Relaxed point defects in Be4PoSe3 (P3m1)

Each is one defect in a periodic cell, named by the atoms that it adds and removes. Nearby atoms may have rearranged, and its site needn't be the most stable one. Unless it was free, the lattice is the bulk crystal's, which may come from another functional.

One interstitial H atom (Be28HPo7Se21, charge +1), loosely relaxed in r2SCAN+rVV10:
57
Lattice="-7.5322 -6.523 0 -9.4152 3.2615 0 0 0 -12.354" pbc="T T T"
Be -9.445 -3.252 -12.319
Be -5.682 -3.256 -12.3
Be -11.335 0.009 -12.314
Be -7.562 0.015 -12.332
Be -3.79 -0.003 -12.32
Po -13.095 -3.262 -9.796
Po -5.69 -3.286 -9.765
Po -9.465 -3.216 -9.771
Po -11.317 0 -9.774
Po -7.559 0.014 -9.799
Po -3.79 -0.029 -9.768
Po -0.161 0.031 -9.809
H -15.127 -3.229 -9.568
Be -11.261 -4.418 -8.654
Be -7.589 -4.31 -8.712
Be -13.193 -1.062 -8.719
Be -5.687 -1.094 -8.712
Be -9.431 -1.046 -8.707
Be -7.557 2.126 -8.689
Be -1.953 -1.148 -8.65
Se -11.327 -4.35 -6.485
Se -7.57 -4.336 -6.516
Se -13.214 -1.077 -6.52
Se -9.448 -1.071 -6.51
Se -5.682 -1.076 -6.513
Se -1.92 -1.088 -6.484
Se -7.566 2.204 -6.515
Be -9.444 -3.253 -5.809
Be -5.685 -3.259 -5.812
Be -13.211 -3.246 -5.807
Be -11.335 -0.01 -5.799
Be -7.567 0.002 -5.821
Be -3.808 -0.009 -5.792
Be -0.042 0.015 -5.808
Se -13.216 -3.255 -3.583
Se -9.443 -3.252 -3.589
Se -5.679 -3.254 -3.585
Se -11.326 0.001 -3.58
Se -7.563 0.001 -3.597
Se -3.803 0.001 -3.575
Se -0.031 0.004 -3.586
Be -9.451 -5.433 -2.899
Be -15.1 -2.174 -2.888
Be -11.328 -2.176 -2.895
Be -7.563 -2.178 -2.88
Be -3.797 -2.181 -2.881
Be -9.444 1.081 -2.893
Be -5.687 1.083 -2.893
Se -9.453 -5.431 -0.648
Se -15.094 -2.178 -0.625
Se -11.326 -2.171 -0.645
Se -7.562 -2.169 -0.624
Se -3.801 -2.178 -0.63
Se -9.453 1.086 -0.641
Se -5.672 1.082 -0.641
Be -13.203 -3.264 -0.011
Be -0.041 0.001 -0.02

One interstitial H atom (Be28HPo7Se21, charge -1), loosely relaxed in r2SCAN+rVV10:
57
Lattice="-7.5322 -6.523 0 -9.4152 3.2615 0 0 0 -12.354" pbc="T T T"
Be -0.073 -0.008 -12.331
Be -4.996 -3.695 -12.072
Be -13.248 -2.461 -12.073
H -13.304 -1.147 -11.555
Po -9.447 -3.276 -9.812
Po -11.318 -0.028 -9.784
Po -7.561 -0.02 -9.815
Po -3.798 -0.022 -9.811
Po -0.027 -0.017 -9.801
Po -13.211 -3.299 -9.723
Po -5.688 -3.27 -9.707
Be -11.3 -4.37 -8.761
Be -7.583 -4.362 -8.755
Be -9.426 -1.097 -8.763
Be -5.679 -1.064 -8.751
Be -1.913 -1.102 -8.777
Be -7.575 2.144 -8.756
Be -13.208 -1.105 -8.682
Se -1.907 -1.097 -6.561
Se -11.318 -4.359 -6.544
Se -7.558 -4.354 -6.54
Se -13.195 -1.091 -6.491
Se -9.437 -1.096 -6.547
Se -5.673 -1.083 -6.537
Se -7.563 2.167 -6.541
Be -0.036 -0.016 -5.851
Be -13.204 -3.282 -5.82
Be -9.441 -3.278 -5.84
Be -5.673 -3.264 -5.82
Be -11.311 -0.011 -5.835
Be -7.562 -0.013 -5.835
Be -3.787 -0.014 -5.843
Se -13.205 -3.289 -3.601
Se -9.444 -3.276 -3.623
Se -5.679 -3.26 -3.603
Se -11.302 -0.007 -3.621
Se -7.557 -0.015 -3.62
Se -3.782 -0.016 -3.627
Se -0.034 -0.011 -3.633
Be -9.448 -5.454 -2.901
Be -15.095 -2.191 -2.944
Be -11.325 -2.194 -2.914
Be -3.777 -2.195 -2.915
Be -9.421 1.073 -2.901
Be -7.588 -2.178 -2.838
Be -5.672 1.027 -2.839
Se -9.467 -5.447 -0.664
Se -15.206 -2.229 -0.742
Se -7.595 -2.175 -0.653
Se -3.677 -2.17 -0.69
Se -11.268 -2.139 -0.692
Se -5.658 1.016 -0.654
Se -9.381 1.103 -0.667
Be -9.41 -3.237 -0.012
Be -7.505 -0.053 -0.037
Be -11.214 0.027 -0.016
Be -3.837 -0.018 -0.014

One interstitial H atom (Be28HPo7Se21, atomic moments summing to 0.6 μB), loosely relaxed in r2SCAN+rVV10:
57
Lattice="-7.5322 -6.523 0 -9.4152 3.2615 0 0 0 -12.354" pbc="T T T"
Be -9.423 -3.275 -12.345
Be -11.296 -0.001 -12.32
Be -7.55 -0.029 -12.276
Be -3.786 -0.02 -12.337
Po -13.075 -3.298 -9.949
Po -0.072 -0.009 -9.87
Po -9.412 -3.227 -9.815
Po -5.669 -3.24 -9.842
Po -11.403 -0.076 -9.812
Po -3.784 -0.016 -9.799
Po -7.603 0.167 -9.769
Be -7.576 -4.37 -8.774
Be -1.924 -1.164 -8.774
Be -9.462 -1.064 -8.766
Be -5.764 -1.064 -8.785
Be -11.277 -4.373 -8.748
Be -15.04 -3.66 -8.515
Be -13.901 -1.578 -8.463
H -15.031 -2.296 -8.02
Se -7.579 -4.356 -6.553
Se -9.438 -1.102 -6.556
Se -5.677 -1.124 -6.573
Se -1.902 -1.105 -6.563
Se -11.333 -4.367 -6.55
Se -13.194 -1.117 -6.456
Se -7.544 2.122 -6.459
Be -9.449 -3.28 -5.857
Be -11.301 -0.013 -5.859
Be -3.796 -0.034 -5.869
Be -13.212 -3.297 -5.777
Be -5.684 -3.294 -5.826
Be -7.547 -0.062 -5.839
Be -9.436 3.24 -5.84
Se -13.189 -3.295 -3.576
Se -9.436 -3.283 -3.631
Se -5.675 -3.283 -3.603
Se -11.308 -0.017 -3.63
Se -7.557 -0.034 -3.609
Se -3.779 -0.023 -3.637
Se -0.034 -0.014 -3.619
Be -9.444 -5.457 -2.91
Be -15.091 -2.205 -2.916
Be -11.302 -2.196 -2.923
Be -7.558 -2.205 -2.905
Be -3.779 -2.199 -2.927
Be -5.667 1.036 -2.916
Be -9.435 1.062 -2.909
Se -9.443 -5.456 -0.665
Se -15.082 -2.192 -0.675
Se -11.293 -2.186 -0.691
Se -7.547 -2.196 -0.664
Se -3.776 -2.194 -0.685
Se -5.67 1.045 -0.68
Se -9.424 1.061 -0.671
Be -13.182 -3.279 -0.098
Be -5.656 -3.272 -0.01
Be -9.435 3.237 -0.02
